Relaxed structures from a DFT study of an interstitial N2 molecule in amorphous InGaZnO4

They can include metastable forms and reference structures, such as a clean host or a free molecule. Learned potentials proposed many of the starting structures, and made any amorphous part.

A periodic cell (Ga24In24N2O96Zn24), relaxed in r2SCAN:
170
Lattice="12.9318 0 0 0 12.9318 0 0 0 12.9318" pbc="T T T"
O 11.016 1.787 0.043
O 10.552 7.901 0.007
In 7.759 3.563 0.136
O 4.458 8.701 0.233
Zn 2.735 9.67 0.189
O 0.137 6.183 0.315
Zn 11.102 6.132 0.36
In 6.365 7.184 0.369
O 1.854 11.566 0.447
O 7.88 1.445 0.477
O 2.265 1.399 0.622
O 7.78 5.616 0.685
O 4.924 0.968 0.846
Ga 1.522 3.07 0.822
Ga 3.268 5.46 0.827
O 1.063 9.06 0.882
Ga 0.21 10.71 1.009
In 5.602 10.22 1.116
N 12.598 0.18 1.175
O 4.959 5.835 1.318
In 11.036 3.379 1.492
Ga 0.604 7.453 1.554
Ga 8.652 11.593 1.55
Zn 2.822 12.785 1.687
Zn 10.477 8.634 1.777
O 6.797 8.672 1.888
O 6.814 11.848 1.867
O 8.943 3.395 1.98
N 12.238 0.565 2.132
O 0.107 3.09 2.055
O 2.55 4.125 2.067
O 10.824 5.4 2.209
O 4.093 11.301 2.314
O 2.023 6.556 2.352
O 9.53 10.195 2.38
In 8.718 5.501 2.537
O 9.584 12.859 2.521
O 12.517 10.876 2.728
In 8.42 1.554 2.788
O 12.241 8.011 2.779
In 5.314 0.142 2.964
Zn 5.348 5.384 3.088
O 9.393 7.479 3.102
O 6.437 1.854 3.227
O 3.142 0.813 3.344
Ga 1.475 4.901 3.406
In 8.002 8.987 3.548
Zn 10.795 11.549 3.479
O 2.378 9.058 3.678
Zn 3.278 2.697 3.752
O 11.113 2.755 3.829
O 7.133 5.048 3.838
Ga 2.93 7.35 3.802
Zn 0.389 9.514 3.808
Ga 12.917 2.423 3.866
Ga 3.619 10.444 3.912
In 11.174 6.56 3.971
O 4.694 6.991 4.027
O 4.561 3.977 4.265
O 1.526 3.284 4.396
O 12.847 5.379 4.365
O 5.235 9.741 4.376
O 0.299 0.781 4.635
Ga 2.051 0.286 4.907
In 6.43 3.173 4.851
O 9.496 5.196 4.949
O 2.362 5.893 4.884
O 8.523 2.269 5.002
O 8.197 10.39 5.001
O 2.542 11.46 4.977
O 5.408 12.515 4.992
Ga 10.025 3.365 5.145
O 7.245 7.619 5.239
O 10.706 11.947 5.347
Ga 5.424 8.2 5.368
Ga 7.652 5.797 5.572
Zn 6.455 11.016 5.615
Zn 4.223 5.533 5.729
O 0.274 9.543 5.697
O 3.091 1.469 5.89
Ga 0.867 5.44 6
O 11.306 7.156 5.975
Zn 12.149 12.852 6.196
O 6.188 4.849 6.324
Ga 9.394 11.12 6.397
Zn 1.597 10.712 6.548
Zn 8.082 1.234 6.635
O 4.368 7.355 6.615
In 4.817 0.589 6.687
O 6.276 2.134 6.716
Ga 12.649 8.186 6.724
O 7.799 12.222 6.816
O 10.508 3.554 6.888
O 0.577 3.863 6.889
O 6.011 9.488 6.937
O 1.009 12.561 6.948
In 10.382 5.674 7.119
O 9.622 9.386 7.142
In 7.851 8.437 7.231
In 2.298 2.758 7.274
O 3.411 4.561 7.273
O 8.409 6.234 7.298
O 0.853 6.751 7.266
In 5.3 3.744 7.98
O 2.53 9.96 8.008
O 11.772 1.056 8.072
In 4.265 8.829 8.085
O 10.232 11.655 8.103
In 12.1 3.232 8.314
O 4.114 1.979 8.364
O 5.156 12.417 8.413
O 12.371 8.692 8.46
O 8.546 1.185 8.645
Zn 2.818 5.796 8.72
Zn 10.741 9.826 8.723
O 11.489 5.301 8.797
In 0.708 0.131 8.938
Ga 10.249 0.358 8.909
In 7.186 12.331 8.857
O 1.251 2.284 9.056
Zn 12.787 6.658 9.111
O 7.3 7.814 9.128
Zn 7.78 5.94 9.242
O 3.051 7.547 9.338
O 6.694 4.232 9.503
In 1.253 9.408 9.581
O 0.119 11.203 9.721
Ga 4.436 0.74 9.751
O 3.987 4.447 9.84
Zn 7.524 2.354 9.967
O 5.096 9.348 10.013
O 7.71 10.73 9.968
O 1.261 5.33 10.107
O 3.009 12.412 10.139
O 11.231 2.964 10.202
Ga 6.894 9.118 10.357
O 6.298 0.813 10.477
O 9.236 5.915 10.517
In 2.245 3.465 10.637
O 10.202 9.336 10.56
O 10.237 12.796 10.717
O 0.212 7.82 10.812
Zn 4.108 10.886 10.767
Ga 10.072 4.309 10.885
Ga 5.429 4.703 10.941
O 0.156 0.638 11.083
O 3.572 1.75 11.165
In 3.958 7.836 11.205
O 2.629 9.623 11.181
Zn 9.259 10.917 11.154
Zn 11.962 11.898 11.175
O 8.703 3.063 11.268
O 5.567 6.445 11.419
Zn 9.217 7.676 11.412
Ga 12.154 2.217 11.615
Ga 1.044 6.376 11.643
Zn 11.761 8.907 11.707
In 2.061 0.19 11.863
O 7.514 8.489 11.966
O 0.669 3.245 12.096
O 5.819 3.413 12.214
Zn 9.465 0.886 12.309
O 5.302 11.35 12.258
O 2.685 6.615 12.423
In 6.512 0.051 12.607
O 10.757 4.456 12.568
O 11.906 10.651 12.611
O 3.162 3.877 12.651
O 8.574 11.893 12.669
Ga 4.315 2.382 12.782

A periodic cell (Ga24In24N2O96Zn24), relaxed in HSE06:
170
Lattice="12.9318 0 0 0 12.9318 0 0 0 12.9318" pbc="T T T"
O 11.004 1.803 0.036
In 7.728 3.543 0.161
O 4.478 8.699 0.223
Zn 2.747 9.664 0.168
O 0.147 6.23 0.295
Zn 11.129 6.131 0.387
In 6.364 7.172 0.369
O 1.878 11.581 0.423
O 7.853 1.436 0.493
O 2.254 1.409 0.583
O 7.75 5.586 0.714
O 4.886 0.945 0.833
Ga 1.507 3.072 0.813
Ga 3.273 5.452 0.816
O 1.103 9.077 0.927
Ga 0.248 10.721 1.005
In 5.608 10.199 1.145
N 12.598 0.174 1.161
O 4.948 5.846 1.327
In 11.024 3.375 1.5
Ga 0.618 7.468 1.558
Ga 8.633 11.595 1.56
Zn 2.935 12.818 1.607
Zn 10.468 8.628 1.765
O 6.797 8.655 1.899
O 6.808 11.833 1.897
O 0.09 3.075 2.041
O 8.94 3.379 1.988
N 12.22 0.565 2.101
O 2.524 4.136 2.061
O 10.819 5.391 2.229
O 4.109 11.292 2.333
O 2.008 6.558 2.376
O 9.512 10.188 2.366
In 8.723 5.491 2.539
O 9.567 12.86 2.519
O 12.517 10.877 2.708
In 8.425 1.554 2.807
O 12.237 8.009 2.767
In 5.341 0.112 3.003
Zn 5.36 5.404 3.094
O 9.39 7.47 3.094
O 6.448 1.825 3.246
O 3.197 0.841 3.312
Ga 1.467 4.912 3.42
Zn 10.777 11.519 3.445
In 8.008 8.969 3.549
Zn 3.275 2.742 3.675
O 2.376 9.05 3.711
Ga 12.918 2.415 3.85
O 11.12 2.75 3.843
O 7.144 5.042 3.836
Ga 2.924 7.344 3.819
Zn 0.388 9.523 3.802
Ga 3.608 10.439 3.923
In 11.179 6.568 3.964
O 4.684 6.99 4.04
O 4.576 3.976 4.25
O 1.523 3.277 4.373
O 12.845 5.39 4.378
O 5.212 9.734 4.402
O 0.334 0.761 4.577
Ga 2.098 0.311 4.821
In 6.43 3.175 4.84
O 9.495 5.201 4.941
O 2.361 5.882 4.893
O 8.527 2.275 5.006
O 8.185 10.371 4.991
O 2.542 11.483 4.972
O 5.406 12.503 5.018
Ga 10.026 3.374 5.146
O 7.24 7.609 5.242
O 10.681 11.919 5.312
Ga 5.423 8.192 5.377
Ga 7.655 5.79 5.569
Zn 6.449 10.993 5.627
Zn 4.226 5.525 5.736
O 0.256 9.582 5.688
O 3.059 1.434 5.924
O 11.29 7.198 5.95
Ga 0.864 5.45 6.011
Zn 12.178 12.753 6.082
O 6.205 4.828 6.319
Ga 9.384 11.111 6.391
Zn 8.057 1.221 6.628
O 4.38 7.345 6.622
Zn 1.602 10.734 6.555
In 4.801 0.593 6.688
O 6.261 2.127 6.688
Ga 12.635 8.223 6.71
O 7.81 12.208 6.822
O 10.517 3.595 6.876
O 0.602 3.877 6.906
O 6.009 9.464 6.951
O 0.926 12.537 6.982
In 10.388 5.707 7.088
O 0.837 6.795 7.228
In 7.839 8.419 7.231
O 9.583 9.393 7.156
In 2.304 2.754 7.288
O 3.44 4.536 7.28
O 8.416 6.231 7.288
In 5.314 3.722 7.968
O 2.527 9.926 7.996
O 11.711 1.131 8.137
In 4.261 8.81 8.091
O 10.263 11.665 8.079
In 12.08 3.286 8.314
O 4.128 1.974 8.364
O 12.384 8.746 8.445
O 5.17 12.436 8.396
O 8.511 1.161 8.657
O 11.525 5.356 8.728
Zn 10.721 9.823 8.72
Zn 2.869 5.764 8.751
In 0.571 0.193 8.916
Ga 10.216 0.35 8.912
In 7.171 12.315 8.851
O 1.248 2.289 9.053
Zn 12.826 6.693 9.083
O 7.331 7.807 9.132
Zn 7.792 5.926 9.235
O 3.112 7.513 9.34
O 6.68 4.217 9.498
In 1.256 9.466 9.584
Ga 4.443 0.737 9.758
O 0.172 11.26 9.769
O 3.982 4.419 9.855
Zn 7.51 2.336 9.991
O 5.114 9.324 10.01
O 7.697 10.73 9.967
O 1.276 5.343 10.112
O 11.241 3.05 10.222
O 3.113 12.381 10.221
Ga 6.905 9.103 10.355
O 6.282 0.797 10.501
O 9.245 5.905 10.512
In 2.226 3.47 10.642
O 10.198 9.348 10.564
O 10.225 12.785 10.719
O 0.232 7.849 10.789
Zn 4.161 10.851 10.817
Ga 10.035 4.306 10.94
Ga 5.424 4.682 10.942
O 0.141 0.676 11.088
O 3.54 1.771 11.142
In 3.977 7.821 11.205
O 2.649 9.591 11.168
Zn 9.239 10.927 11.154
Zn 11.96 11.92 11.198
O 8.674 3.063 11.297
O 5.564 6.417 11.434
Zn 9.223 7.671 11.408
Ga 12.142 2.253 11.616
Ga 1.06 6.41 11.628
Zn 11.758 8.911 11.701
In 2.041 0.188 11.828
O 7.512 8.459 11.962
O 0.658 3.274 12.098
O 5.802 3.399 12.225
Zn 9.46 0.871 12.34
O 5.361 11.312 12.301
O 2.69 6.62 12.429
In 6.499 0.046 12.624
O 10.724 4.463 12.611
O 11.947 10.646 12.608
O 3.155 3.876 12.658
O 8.57 11.9 12.686
Ga 4.287 2.367 12.76
O 10.557 7.89 12.93
